Relaxed structures: Fd-3m ScNi2(110) on Im-3m W(110)

2 cells of ScNi2(110) on 9 of W(110), with [1-12] along [1-15]; the film is strained by −2.0% and −2.0% in the plane and +1.8% along its normal. The learned potential PET-MAD placed the film on the substrate, for up to three pairs of terminations. DFT then relaxed up to 6 Å on each side of the interface, with the rest of the substrate held and the rest of the film rigid, and the same atoms of each slab alone.

The interface (40 Ni, 20 Sc and 54 W atoms), relaxed in r2SCAN+rVV10:
114
Lattice="-2.7356 -7.7376 0 8.2069 0 0 0 0 38.4" pbc="T T F"
W -1.823 -6.445 7.369
W 0.913 -6.445 7.369
W 3.648 -6.445 7.369
W 0.001 -3.866 7.369
W 2.737 -3.866 7.369
W 5.472 -3.866 7.369
W 1.825 -1.287 7.369
W 4.56 -1.287 7.369
W 7.296 -1.287 7.369
W -2.734 -7.736 9.52
W 0.001 -7.736 9.52
W 2.737 -7.736 9.52
W -0.911 -5.157 9.52
W 1.825 -5.157 9.52
W 4.561 -5.157 9.52
W 0.913 -2.578 9.52
W 3.649 -2.578 9.52
W 6.384 -2.578 9.52
W -1.824 -6.448 11.748
W 0.912 -6.448 11.748
W 3.647 -6.448 11.748
W 0 -3.869 11.748
W 2.736 -3.869 11.748
W 5.471 -3.869 11.748
W 1.824 -1.29 11.748
W 4.559 -1.29 11.748
W 7.295 -1.29 11.748
W -2.732 -7.734 13.988
W -0.003 -7.732 13.99
W 2.741 -7.735 13.986
W -0.915 -5.159 13.978
W 1.826 -5.165 13.978
W 4.565 -5.16 13.986
W 0.913 -2.574 13.974
W 3.648 -2.572 13.976
W 6.384 -2.573 13.979
W 0.91 -6.454 16.205
W 3.667 -6.447 16.247
W 2.751 -3.874 16.18
W 5.468 -3.866 16.212
W 0.002 -3.849 16.166
W 1.827 -1.272 16.231
W 4.563 -1.287 16.205
W 7.298 -1.271 16.239
W -1.837 -6.442 16.25
W 1.835 -5.134 18.347
W -0.851 -5.05 18.365
W 3.61 -2.661 18.386
W 0.946 -2.594 18.38
W 6.382 -2.53 18.41
W 4.598 -5.161 18.544
W 2.706 -0.053 18.45
W 5.432 -0.015 18.454
W 5.477 -7.712 18.574
Ni -1.399 -6.179 20.257
Ni 2.883 -6.122 20.291
Ni -0.298 -2.023 20.337
Ni 4.457 -1.605 20.266
Ni 2.11 -1.861 20.716
Ni 3.469 -3.872 20.82
Sc 0.837 -4.284 21.063
Sc 6.022 -3.682 21.085
Sc 0.704 -7.246 21.289
Ni 4.831 -5.9 21.44
Sc 6.282 -0.56 21.478
Ni 0.656 -0.193 21.514
Ni 4.049 -2.054 22.532
Ni -1.301 -5.919 22.607
Ni 2.779 -5.799 22.6
Ni 0.107 -2.152 22.623
Sc 4.846 -4.427 23.739
Sc 2.067 -3.507 23.725
Ni 0.735 -5.898 23.802
Ni -0.662 -3.997 23.81
Ni 6.188 -2.062 23.766
Sc 2.132 -0.6 23.768
Ni 4.842 -0.094 23.768
Sc 4.868 -7.349 23.873
Ni -1.307 -5.921 25.031
Ni 2.779 -5.902 25.021
Ni 0.033 -2.056 25.027
Ni 4.136 -2.041 24.994
Sc 0.711 -7.372 26.242
Ni 4.83 -5.91 26.242
Sc 0.74 -4.45 26.241
Ni 3.461 -3.979 26.241
Sc 6.182 -3.503 26.242
Ni 2.095 -2.041 26.242
Sc 6.211 -0.581 26.241
Ni 0.725 -0.111 26.241
Ni -1.317 -5.908 27.46
Ni 2.77 -5.918 27.463
Ni 0.034 -2.049 27.463
Ni 4.154 -2.039 27.46
Sc 4.829 -7.367 28.615
Sc 4.834 -4.461 28.616
Sc 2.093 -3.498 28.615
Sc 2.098 -0.593 28.616
Ni 0.726 -5.913 28.689
Ni -0.641 -3.979 28.689
Ni 6.197 -2.044 28.689
Ni 4.831 -0.11 28.689
Ni 2.688 -5.979 29.997
Ni -1.237 -5.849 29.997
Ni -0.048 -2.11 29.997
Ni 4.234 -1.98 29.997
Ni 4.829 -5.913 30.887
Ni 3.462 -3.979 30.882
Ni 2.093 -2.045 30.887
Ni 0.726 -0.11 30.882
Sc 0.608 -7.448 31.065
Sc 0.845 -4.38 31.065
Sc 6.079 -3.579 31.065
Sc 6.316 -0.511 31.065

The strained slab of Fd-3m ScNi2(110) alone (40 Ni and 20 Sc atoms), relaxed in r2SCAN+rVV10:
60
Lattice="-2.7356 -7.7376 0 8.2069 0 0 0 0 24" pbc="T T F"
Ni 2.662 -5.997 6.589
Ni -1.153 -5.793 6.588
Ni -0.074 -2.128 6.589
Ni 4.319 -1.924 6.589
Sc 0.677 -7.401 7.552
Sc 0.833 -4.389 7.552
Sc 6.148 -3.533 7.55
Sc 6.304 -0.521 7.553
Ni 4.858 -5.895 7.716
Ni 3.491 -3.96 7.715
Ni 2.123 -2.026 7.716
Ni 0.755 -0.092 7.716
Ni -1.302 -5.898 8.889
Ni 2.812 -5.891 8.889
Ni 0.076 -2.022 8.889
Ni 4.169 -2.03 8.889
Sc 4.846 -7.354 10.115
Ni 0.755 -5.894 10.101
Sc 4.871 -4.434 10.113
Ni -0.613 -3.96 10.101
Sc 2.11 -3.486 10.114
Ni 6.226 -2.026 10.101
Sc 2.135 -0.566 10.114
Ni 4.858 -0.091 10.101
Ni -1.29 -5.889 11.327
Ni 2.799 -5.9 11.327
Ni 0.063 -2.031 11.327
Ni 4.181 -2.02 11.327
Sc 0.739 -7.353 12.558
Ni 4.859 -5.891 12.558
Sc 0.768 -4.431 12.558
Ni 3.489 -3.961 12.557
Sc 6.211 -3.485 12.558
Ni 2.123 -2.023 12.558
Sc 6.239 -0.563 12.558
Ni 0.753 -0.092 12.557
Ni -1.289 -5.889 13.777
Ni 2.798 -5.899 13.779
Ni 0.062 -2.031 13.779
Ni 4.183 -2.021 13.777
Sc 4.857 -7.348 14.931
Sc 4.862 -4.443 14.933
Sc 2.122 -3.48 14.931
Sc 2.126 -0.574 14.933
Ni 0.754 -5.894 15.006
Ni -0.612 -3.961 15.006
Ni 6.225 -2.025 15.006
Ni 4.859 -0.092 15.006
Ni 2.716 -5.96 16.313
Ni -1.209 -5.831 16.314
Ni -0.02 -2.091 16.313
Ni 4.262 -1.962 16.314
Ni 4.857 -5.895 17.204
Ni 3.49 -3.961 17.199
Ni 2.121 -2.026 17.204
Ni 0.754 -0.092 17.199
Sc 0.636 -7.43 17.382
Sc 0.874 -4.362 17.382
Sc 6.107 -3.561 17.382
Sc 6.345 -0.493 17.382

The interface (40 Ni, 20 Sc and 54 W atoms), relaxed in r2SCAN+rVV10:
114
Lattice="-2.7356 -7.7376 0 8.2069 0 0 0 0 38.4" pbc="T T F"
W -1.823 -6.445 6.944
W 0.913 -6.445 6.944
W 3.648 -6.445 6.944
W 0.001 -3.866 6.944
W 2.737 -3.866 6.944
W 5.472 -3.866 6.944
W 1.825 -1.287 6.944
W 4.56 -1.287 6.944
W 7.296 -1.287 6.944
W -2.734 -7.736 9.095
W 0.001 -7.736 9.095
W 2.737 -7.736 9.095
W -0.911 -5.157 9.095
W 1.825 -5.157 9.095
W 4.561 -5.157 9.095
W 0.913 -2.578 9.095
W 3.649 -2.578 9.095
W 6.384 -2.578 9.095
W -1.824 -6.448 11.322
W 0.912 -6.448 11.322
W 3.647 -6.448 11.322
W 0 -3.869 11.322
W 2.736 -3.869 11.322
W 5.471 -3.869 11.322
W 1.824 -1.29 11.322
W 4.559 -1.29 11.322
W 7.295 -1.29 11.322
W 1.823 -5.154 13.548
W 2.735 -7.733 13.554
W -0.918 -5.157 13.558
W 4.564 -5.154 13.559
W 0.906 -2.584 13.56
W 3.654 -2.58 13.555
W 6.382 -2.58 13.556
W -0.002 -0.004 13.552
W 2.731 -0.002 13.553
W -1.835 -6.447 15.804
W 0.902 -6.449 15.767
W 3.659 -6.434 15.777
W -0.021 -3.863 15.81
W 2.745 -3.86 15.777
W 5.48 -3.866 15.838
W 1.813 -1.306 15.779
W 4.575 -1.288 15.78
W 7.278 -1.294 15.787
W 1.819 -5.147 17.922
W 2.741 -0.031 17.904
W 2.753 -7.7 17.978
W 0.877 -2.577 18.018
W 3.676 -2.552 17.995
W 8.173 -0.012 18.006
W -0.922 -5.177 18.063
W 4.566 -5.14 18.061
W 6.383 -2.603 18.118
Ni 0.824 -6.46 19.766
Ni 2.657 -3.845 19.777
Ni -1.644 -6.942 19.928
Ni 4.729 -0.845 20.062
Sc 2.275 -1.312 20.419
Ni 6.016 -4.838 20.456
Ni 4.66 -3.077 20.546
Sc 3.336 -6.125 20.625
Sc 0.353 -4.13 20.619
Sc 7.257 -1.229 20.605
Ni 1.084 -7.125 21.961
Ni 5.473 -6.905 21.982
Ni 2.698 -3.196 22.03
Ni 6.562 -3.213 22.057
Sc 4.729 -1.574 22.866
Sc -0.806 -5.567 23.071
Ni 1.815 -5.115 23.109
Sc 4.563 -4.588 23.133
Ni 0.507 -3.13 23.136
Ni 3.272 -6.985 23.166
Ni 7.379 -1.196 23.235
Sc 1.842 -0.787 23.289
Ni 1.193 -7.043 24.396
Ni 5.292 -6.997 24.393
Ni 2.546 -3.179 24.405
Ni 6.671 -3.153 24.421
Ni -0.878 -7.038 25.622
Sc 3.238 -5.578 25.622
Ni 5.959 -5.107 25.621
Sc 0.474 -4.631 25.622
Ni 4.593 -3.169 25.622
Sc 0.502 -1.709 25.622
Ni 3.223 -1.238 25.621
Sc 5.945 -0.762 25.622
Ni 5.26 -7.052 26.805
Ni 2.524 -3.183 26.805
Ni 1.17 -7.043 26.857
Ni 6.641 -3.175 26.857
Sc 4.582 -4.631 28.028
Sc 1.847 -0.763 28.028
Ni 3.221 -7.043 28.067
Sc -0.854 -5.574 28.056
Ni 1.854 -5.11 28.067
Ni 0.485 -3.174 28.067
Sc 4.617 -1.706 28.056
Ni 7.326 -1.241 28.067
Ni 5.274 -7.044 29.209
Ni 2.538 -3.175 29.209
Ni 1.257 -6.981 29.391
Ni 6.728 -3.112 29.391
Ni -0.875 -7.047 30.346
Ni 5.956 -5.102 30.344
Ni 4.597 -3.178 30.346
Ni 3.221 -1.233 30.344
Sc 3.337 -5.514 30.582
Sc 0.401 -4.688 30.571
Sc 0.601 -1.646 30.582
Sc 5.873 -0.82 30.571
Ni 5.156 -7.13 31.494
Ni 2.42 -3.261 31.494

The strained slab of Fd-3m ScNi2(110) alone (40 Ni and 20 Sc atoms), relaxed in r2SCAN+rVV10:
60
Lattice="-2.7356 -7.7376 0 8.2069 0 0 0 0 25.6" pbc="T T F"
Ni 5.133 -7.154 6.913
Ni 2.398 -3.286 6.913
Sc 0.392 -4.704 7.802
Sc 5.864 -0.835 7.803
Sc 3.316 -5.538 7.881
Sc 0.581 -1.67 7.88
Ni -0.88 -7.065 8.058
Ni 5.95 -5.116 8.058
Ni 4.592 -3.196 8.058
Ni 3.214 -1.247 8.058
Ni 1.243 -7.004 9.022
Ni 6.714 -3.135 9.022
Ni 5.282 -7.049 9.186
Ni 2.546 -3.18 9.186
Ni 3.223 -7.053 10.342
Ni 1.855 -5.12 10.342
Ni 0.487 -3.185 10.342
Ni 7.327 -1.252 10.342
Sc -0.85 -5.582 10.355
Sc 4.599 -4.63 10.404
Sc 4.621 -1.713 10.356
Sc 1.863 -0.761 10.404
Ni 1.175 -7.051 11.562
Ni 5.262 -7.063 11.587
Ni 2.526 -3.195 11.587
Ni 6.646 -3.182 11.561
Ni -0.88 -7.051 12.809
Sc 3.236 -5.591 12.809
Ni 5.957 -5.12 12.808
Sc 0.472 -4.644 12.809
Ni 4.591 -3.182 12.809
Sc 0.5 -1.722 12.809
Ni 3.221 -1.252 12.808
Sc 5.943 -0.775 12.809
Ni 1.168 -7.057 14.043
Ni 5.258 -7.065 13.992
Ni 2.522 -3.196 13.992
Ni 6.639 -3.188 14.043
Sc -0.856 -5.588 15.243
Sc 4.58 -4.645 15.215
Sc 4.615 -1.719 15.243
Sc 1.845 -0.776 15.215
Ni 3.219 -7.056 15.254
Ni 1.852 -5.123 15.254
Ni 0.483 -3.187 15.254
Ni 7.324 -1.254 15.254
Ni 5.272 -7.058 16.395
Ni 2.536 -3.189 16.395
Ni 1.255 -6.994 16.578
Ni 6.726 -3.125 16.578
Ni -0.877 -7.06 17.532
Ni 5.954 -5.115 17.531
Ni 4.595 -3.191 17.532
Ni 3.219 -1.246 17.531
Sc 3.335 -5.528 17.769
Sc 0.399 -4.702 17.758
Sc 0.6 -1.659 17.769
Sc 5.871 -0.833 17.758
Ni 5.154 -7.143 18.681
Ni 2.418 -3.274 18.681

The interface (40 Ni, 20 Sc and 54 W atoms), relaxed in r2SCAN+rVV10:
114
Lattice="-2.7356 -7.7376 0 8.2069 0 0 0 0 38.4" pbc="T T F"
W -1.823 -6.445 7.035
W 0.913 -6.445 7.035
W 3.648 -6.445 7.035
W 0.001 -3.866 7.035
W 2.737 -3.866 7.035
W 5.472 -3.866 7.035
W 1.825 -1.287 7.035
W 4.56 -1.287 7.035
W 7.296 -1.287 7.035
W -2.734 -7.736 9.186
W 0.001 -7.736 9.186
W 2.737 -7.736 9.186
W -0.911 -5.157 9.186
W 1.825 -5.157 9.186
W 4.561 -5.157 9.186
W 0.913 -2.578 9.186
W 3.649 -2.578 9.186
W 6.384 -2.578 9.186
W -1.824 -6.448 11.414
W 0.912 -6.448 11.414
W 3.647 -6.448 11.414
W 0 -3.869 11.414
W 2.736 -3.869 11.414
W 5.471 -3.869 11.414
W 1.824 -1.29 11.414
W 4.559 -1.29 11.414
W 7.295 -1.29 11.414
W -0.913 -5.155 13.646
W 1.823 -5.161 13.637
W 3.65 -2.579 13.646
W 6.383 -2.578 13.649
W 0.003 -0.006 13.649
W 5.475 -0.002 13.644
W 4.564 -5.16 13.656
W 0.918 -2.581 13.654
W 2.732 0 13.652
W -1.824 -6.453 15.916
W 0.911 -6.453 15.857
W 3.653 -6.447 15.867
W -0.011 -3.87 15.869
W 2.742 -3.866 15.885
W 5.476 -3.876 15.903
W 1.824 -1.288 15.899
W 4.567 -1.287 15.872
W 7.304 -1.3 15.879
W 1.783 -5.172 18.021
W 3.644 -2.587 18.009
W -2.71 -7.716 18.078
W 0.064 -7.649 18.148
W 4.506 -5.214 18.148
W -0.934 -5.149 18.096
W 0.895 -2.574 18.117
W 5.505 -0.045 18.07
W 6.406 -2.609 18.158
Ni 2.75 -3.749 19.955
Ni 1.808 -1.209 20.03
Ni -1.599 -6.535 20.123
Ni 5.506 -4.202 20.146
Sc 4.357 -1.537 20.402
Sc 2.725 -6.234 20.539
Sc 0.12 -4.086 20.538
Sc 7.465 -1.074 20.546
Ni 0.373 -6.81 21.585
Ni 4.918 -6.387 21.754
Ni 6.042 -2.736 21.91
Ni 2.08 -2.56 21.882
Sc 3.924 -4.145 22.636
Ni 1.275 -4.675 22.828
Sc 1.243 -0.309 22.796
Ni 2.65 -6.583 23.019
Sc -1.418 -5.071 22.951
Ni -0.052 -2.673 22.996
Ni 6.777 -0.698 23.002
Sc 4.053 -1.179 23.238
Ni 0.588 -6.528 24.169
Ni 4.724 -6.497 24.19
Ni 1.98 -2.73 24.233
Ni 6.113 -2.631 24.256
Sc 2.737 -5.032 25.342
Ni -1.434 -6.53 25.416
Ni 5.428 -4.587 25.418
Sc -0.057 -4.131 25.423
Sc -0.01 -1.188 25.396
Ni 2.664 -0.729 25.438
Ni 4.054 -2.663 25.461
Sc 5.452 -0.203 25.524
Ni 0.63 -6.528 26.651
Ni 4.726 -6.532 26.652
Ni 1.99 -2.663 26.652
Ni 6.101 -2.659 26.651
Ni 2.679 -6.529 27.88
Sc -1.408 -5.067 27.901
Ni 1.311 -4.596 27.879
Sc 4.03 -4.124 27.899
Ni -0.057 -2.66 27.88
Sc 4.063 -1.199 27.901
Ni 6.782 -0.727 27.879
Sc 1.294 -0.255 27.899
Ni 0.637 -6.523 29.074
Ni 4.721 -6.538 29.073
Ni 1.985 -2.669 29.073
Ni 6.108 -2.654 29.074
Ni -1.425 -6.53 30.26
Ni 5.413 -4.596 30.258
Ni 4.046 -2.661 30.26
Ni 2.678 -0.728 30.258
Sc 2.76 -5.023 30.458
Sc -0.141 -4.172 30.463
Sc 0.024 -1.154 30.458
Sc 5.331 -0.303 30.463
Ni 4.605 -6.618 31.386
Ni 0.751 -6.444 31.385
Ni 1.87 -2.749 31.386
Ni 6.223 -2.575 31.385

The strained slab of Fd-3m ScNi2(110) alone (40 Ni and 20 Sc atoms), relaxed in r2SCAN+rVV10:
60
Lattice="-2.7356 -7.7376 0 8.2069 0 0 0 0 25.6" pbc="T T F"
Sc 3.847 -2.881 7.072
Sc 0.283 -4.376 7.635
Sc 2.641 -7.561 7.668
Sc -0.001 -1.218 7.749
Ni 5.431 -4.646 7.833
Ni 2.773 -0.716 7.823
Ni -1.416 -6.588 7.855
Ni 2.776 -5.047 8.154
Ni 6.077 -2.579 8.693
Ni 2.01 -2.701 8.816
Ni 4.711 -6.567 8.851
Ni 0.678 -6.518 8.892
Ni -0.056 -2.67 10.025
Sc 4.12 -1.226 10.032
Sc -1.387 -5.026 10.057
Ni 1.325 -4.597 10.127
Sc 4.033 -4.151 10.064
Ni 6.806 -0.735 10.06
Ni 2.694 -6.546 10.172
Sc 1.343 -0.238 10.163
Ni 0.639 -6.522 11.342
Ni 4.755 -6.546 11.329
Ni 1.999 -2.657 11.31
Ni 6.11 -2.668 11.273
Ni -1.409 -6.532 12.55
Sc 2.704 -5.08 12.541
Ni 5.435 -4.597 12.523
Sc -0.058 -4.128 12.531
Ni 4.06 -2.667 12.518
Sc -0.051 -1.215 12.539
Ni 2.698 -0.734 12.542
Sc 5.404 -0.263 12.517
Ni 0.644 -6.532 13.754
Ni 4.74 -6.536 13.755
Ni 2.004 -2.667 13.755
Ni 6.115 -2.663 13.754
Ni 2.692 -6.533 14.982
Sc -1.394 -5.072 15.003
Ni 1.325 -4.6 14.982
Sc 4.044 -4.128 15.002
Ni -0.043 -2.665 14.982
Sc 4.077 -1.203 15.003
Ni 6.796 -0.731 14.982
Sc 1.308 -0.259 15.002
Ni 0.651 -6.527 16.177
Ni 4.735 -6.542 16.176
Ni 1.999 -2.673 16.176
Ni 6.122 -2.658 16.177
Ni -1.411 -6.534 17.362
Ni 5.427 -4.601 17.361
Ni 4.06 -2.665 17.362
Ni 2.691 -0.732 17.361
Sc 2.774 -5.027 17.561
Sc -0.127 -4.176 17.566
Sc 0.038 -1.159 17.561
Sc 5.345 -0.307 17.566
Ni 4.619 -6.622 18.488
Ni 0.765 -6.448 18.487
Ni 1.884 -2.754 18.488
Ni 6.237 -2.58 18.487
